Relaxed crystal structures

LiB2C2 (P-3m1), relaxed in r2SCAN+rVV10:
{"group": "P-3m1", "cell": {"a": 2.705, "c": 6.54}, "sites": [["Li", "1a", 0, 0, 0], ["B", "2d", "1/3", "2/3", 0.2711], ["C", "2d", "2/3", "1/3", 0.2614]]}

Li3B4C4 (P-6m2), relaxed in r2SCAN+rVV10:
{"group": "P-6m2", "cell": {"a": 5.43, "c": 3.533}, "sites": [["Li", "3j", 0.4993, 0.5007, 0], ["B", "1d", "1/3", "2/3", 0.5], ["B", "3k", 0.8357, 0.1643, 0.5], ["C", "1f", "2/3", "1/3", 0.5], ["C", "3k", 0.1671, 0.8329, 0.5]]}

TiMoBC (Cmcm), relaxed in r2SCAN+rVV10:
{"group": "Cmcm", "cell": {"a": 3.095, "b": 17.338, "c": 3.078}, "sites": [["Mo", "4c", 0, 0.0707, 0.25], ["Ti", "4c", 0, 0.309, 0.25], ["B", "4c", 0, 0.4695, 0.25], ["C", "4c", 0, 0.1893, 0.25]]}

Nb7B4C4 (Immm), relaxed in r2SCAN+rVV10:
{"group": "Immm", "cell": {"a": 3.146, "b": 3.219, "c": 32.228}, "sites": [["Nb", "2a", 0, 0, 0], ["Nb", "4j", 0.5, 0, 0.0815], ["Nb", "4j", 0.5, 0, 0.3529], ["Nb", "4j", 0.5, 0, 0.2142], ["B", "4i", 0, 0, 0.4717], ["B", "4j", 0.5, 0, 0.4422], ["C", "4j", 0.5, 0, 0.1473], ["C", "4j", 0.5, 0, 0.2849]]}

Ta2MoBC2 (Cmcm), relaxed in PBEsol:
{"group": "Cmcm", "cell": {"a": 3.14, "b": 26.226, "c": 3.125}, "sites": [["Mo", "4c", 0, 0.0465, 0.25], ["Ta", "4c", 0, 0.207, 0.25], ["Ta", "4c", 0, 0.3761, 0.25], ["B", "4c", 0, 0.4808, 0.25], ["C", "4c", 0, 0.1251, 0.25], ["C", "4c", 0, 0.2925, 0.25]]}

Ta7B4C4 (Immm), relaxed in r2SCAN+rVV10:
{"group": "Immm", "cell": {"a": 3.135, "b": 3.202, "c": 32.013}, "sites": [["Ta", "2a", 0, 0, 0], ["Ta", "4j", 0.5, 0, 0.0815], ["Ta", "4j", 0.5, 0, 0.3538], ["Ta", "4j", 0.5, 0, 0.2141], ["B", "4i", 0, 0, 0.4717], ["B", "4j", 0.5, 0, 0.4415], ["C", "4j", 0.5, 0, 0.1476], ["C", "4j", 0.5, 0, 0.2848]]}

Ta5Mo2B4C4 (Immm), relaxed in PBEsol:
{"group": "Immm", "cell": {"a": 3.115, "b": 3.16, "c": 31.625}, "sites": [["Ta", "2a", 0, 0, 0], ["Mo", "4j", 0.5, 0, 0.081], ["Ta", "4j", 0.5, 0, 0.3544], ["Ta", "4j", 0.5, 0, 0.2146], ["B", "4i", 0, 0, 0.4712], ["B", "4j", 0.5, 0, 0.4413], ["C", "4j", 0.5, 0, 0.1464], ["C", "4j", 0.5, 0, 0.2853]]}

Ta4BC3 (Cmcm), relaxed in PBEsol:
{"group": "Cmcm", "cell": {"a": 3.157, "b": 35.812, "c": 3.123}, "sites": [["Ta", "4c", 0, 0.0361, 0.25], ["Ta", "4c", 0, 0.1563, 0.25], ["Ta", "4c", 0, 0.2802, 0.25], ["Ta", "4c", 0, 0.4053, 0.25], ["B", "4c", 0, 0.4863, 0.25], ["C", "4c", 0, 0.0961, 0.25], ["C", "4c", 0, 0.2184, 0.25], ["C", "4c", 0, 0.3437, 0.25]]}

Ta4BC3 (Cmcm), relaxed in r2SCAN+rVV10:
{"group": "Cmcm", "cell": {"a": 3.166, "b": 35.855, "c": 3.135}, "sites": [["Ta", "4c", 0, 0.0359, 0.25], ["Ta", "4c", 0, 0.156, 0.25], ["Ta", "4c", 0, 0.2801, 0.25], ["Ta", "4c", 0, 0.4063, 0.25], ["B", "4c", 0, 0.4859, 0.25], ["C", "4c", 0, 0.0962, 0.25], ["C", "4c", 0, 0.2183, 0.25], ["C", "4c", 0, 0.344, 0.25]]}

Ta3VBC3 (Cmcm), relaxed in PBEsol:
{"group": "Cmcm", "cell": {"a": 3.124, "b": 34.611, "c": 3.101}, "sites": [["V", "4c", 0, 0.0324, 0.25], ["Ta", "4c", 0, 0.1526, 0.25], ["Ta", "4c", 0, 0.2813, 0.25], ["Ta", "4c", 0, 0.4118, 0.25], ["B", "4c", 0, 0.485, 0.25], ["C", "4c", 0, 0.0901, 0.25], ["C", "4c", 0, 0.2172, 0.25], ["C", "4c", 0, 0.347, 0.25]]}

Ta3WBC3 (Cmcm), relaxed in r2SCAN+rVV10:
{"group": "Cmcm", "cell": {"a": 3.145, "b": 35.281, "c": 3.134}, "sites": [["W", "4c", 0, 0.0345, 0.25], ["Ta", "4c", 0, 0.1553, 0.25], ["Ta", "4c", 0, 0.2804, 0.25], ["Ta", "4c", 0, 0.4088, 0.25], ["B", "4c", 0, 0.485, 0.25], ["C", "4c", 0, 0.0939, 0.25], ["C", "4c", 0, 0.2177, 0.25], ["C", "4c", 0, 0.3455, 0.25]]}
